Relaxed structures: CuZrI6

One point defect at a time was put into CuZrI6: Zr vacancy; I vacancy (next to 1 Zr). The perfect cell has 32 atoms. Its lattice was held, and the atoms relaxed.

CuZrI6 (C2), spin-polarized, relaxed in r2SCAN+D3(BJ):
{"group": "C2", "cell": {"a": 7.198, "b": 12.796, "c": 6.911, "beta": 101.01}, "sites": [["Cu", "2a", 0, 0.9982, 0], ["I", "4c", 0.1966, 0.9311, 0.7523], ["I", "4c", 0.223, 0.5786, 0.7474], ["I", "4c", 0.2232, 0.2473, 0.7299], ["Zr", "2b", 0, 0.1035, 0.5]]}

CuZrI6 (C2), spin-polarized, relaxed in rVV10:
{"group": "C2", "cell": {"a": 7.091, "b": 12.594, "c": 6.869, "beta": 99.46}, "sites": [["Cu", "2a", 0, 0.9972, 0], ["I", "4c", 0.2033, 0.9244, 0.7454], ["I", "4c", 0.2128, 0.5834, 0.7552], ["I", "4c", 0.2212, 0.2509, 0.7327], ["Zr", "2b", 0, 0.101, 0.5]]}

A neutral Zr vacancy in CuZrI6 (C2), 32-atom cell, spin-polarized, relaxed in r2SCAN+D3(BJ):
{"group": "C2", "cell": {"a": 16.76, "b": 12.796, "c": 14.313, "beta": 125.48}, "sites": [["Cu", "4c", 0.1201, 0.8756, 0.8675], ["Cu", "4c", 0.1308, 0.3861, 0.3914], ["I", "4c", 0.0236, 0.3323, 0.6286], ["I", "4c", 0.0338, 0.7916, 0.1633], ["I", "4c", 0.0493, 0.9746, 0.6754], ["I", "4c", 0.0511, 0.4353, 0.1797], ["I", "4c", 0.0615, 0.1082, 0.1678], ["I", "4c", 0.0687, 0.6603, 0.6164], ["I", "4c", 0.1787, 0.5987, 0.0589], ["I", "4c", 0.2019, 0.9395, 0.0766], ["I", "4c", 0.2081, 0.1321, 0.6022], ["I", "4c", 0.2116, 0.8175, 0.573], ["I", "4c", 0.2373, 0.4593, 0.5893], ["I", "4c", 0.2381, 0.2792, 0.121], ["Zr", "2a", 0, 0.9542, 0], ["Zr", "4c", 0.2491, 0.976, 0.7538]]}

A neutral Zr vacancy in CuZrI6 (C2), 32-atom cell, spin-polarized, relaxed in rVV10 (doubtful):
{"group": "C2", "cell": {"a": 16.463, "b": 12.594, "c": 14.182, "beta": 124.6}, "sites": [["Cu", "4c", 0.2351, 0.7399, 0.1139], ["Cu", "4c", 0.248, 0.2481, 0.3686], ["I", "4c", 0.0486, 0.4714, 0.1216], ["I", "4c", 0.099, 0.803, 0.1352], ["I", "4c", 0.1097, 0.9903, 0.9011], ["I", "4c", 0.1119, 0.5108, 0.6666], ["I", "4c", 0.1143, 0.3525, 0.3789], ["I", "4c", 0.1217, 0.0175, 0.4371], ["I", "4c", 0.1266, 0.1497, 0.1691], ["I", "4c", 0.1267, 0.8381, 0.6647], ["I", "4c", 0.127, 0.6807, 0.4174], ["I", "4c", 0.1305, 0.1846, 0.6732], ["I", "4c", 0.1404, 0.3124, 0.9287], ["I", "4c", 0.1521, 0.6618, 0.9137], ["Zr", "2b", 0, 0.6707, 0.5], ["Zr", "4c", 0.0052, 0.1482, 0.2536]]}

A neutral I vacancy (next to 1 Zr) in CuZrI6 (C2), 32-atom cell, spin-polarized, relaxed in r2SCAN+D3(BJ):
31
Lattice="-5.216 6.3981 6.5586 -5.216 -6.3981 6.5586 9.1664 -6.3981 7.1988" pbc="T T T"
Zr -0.821 1.303 3.524
I -3.144 -3.242 4.733
I -3.205 1.346 5.034
I 0.094 -0.942 5.206
Cu -1.626 0.143 6.796
Cu 2.035 -6.328 6.907
Cu 9.145 -6.39 7.215
I -3.549 -1.159 8.052
I 0.211 -7.292 8.418
I -3.654 -5.461 8.388
I -0.093 1.251 8.573
I 3.568 -5.289 8.728
I -0.152 -3.276 8.655
I -3.56 3.226 8.713
I 7.339 -7.223 8.852
Zr -2.624 0.84 9.64
Zr 1.13 -5.099 10.254
I -8.648 -0.871 11.528
I -4.585 -3.277 11.556
I -4.72 1.039 11.627
I -1.268 -5.634 11.77
I -1.311 -0.585 11.791
I 2.2 -3.225 11.938
I 2.169 -7.335 11.962
Cu 0.355 -6.519 13.593
I -1.472 -7.333 15.215
I -1.601 -3.256 15.216
I 1.945 -5.464 15.365
I 2.079 -9.604 15.538
Zr -0.459 -5.088 16.916
I -2.835 -5.312 18.52

A neutral I vacancy (next to 1 Zr) in CuZrI6 (C2), 32-atom cell, spin-polarized, relaxed in rVV10:
31
Lattice="-5.0541 6.2968 6.4974 -5.0541 -6.2968 6.4974 9.1043 -6.2968 7.3085" pbc="T T T"
Zr -0.776 1.258 3.514
I -3.051 -3.141 4.711
I -3.198 1.285 5.021
I 0.236 -0.984 5.185
Cu -1.502 0.136 6.782
Cu 2.086 -6.221 6.966
I -3.456 -1.18 8.069
I -3.43 -5.311 8.289
I 0.235 -7.261 8.459
I -0.045 -3.182 8.633
I 0.11 1.231 8.576
I -3.344 3.241 8.646
I 3.714 -5.131 8.725
I 7.293 -7.203 8.978
Zr -2.459 0.821 9.663
Zr 1.243 -5.047 10.246
I -8.29 -0.923 11.367
I -4.434 -3.168 11.529
I -4.559 1.134 11.634
I -1.137 -0.725 11.746
I -1.185 -5.465 11.804
I 2.309 -7.316 11.933
I 2.294 -3.126 11.964
Cu 0.504 -6.442 13.6
Cu 4.038 -0.035 13.797
I -1.345 -7.283 15.24
I -1.369 -3.135 15.174
I 2.183 -5.305 15.326
I 2.188 -9.417 15.565
Zr -0.248 -5.017 16.884
I -2.639 -5.171 18.53
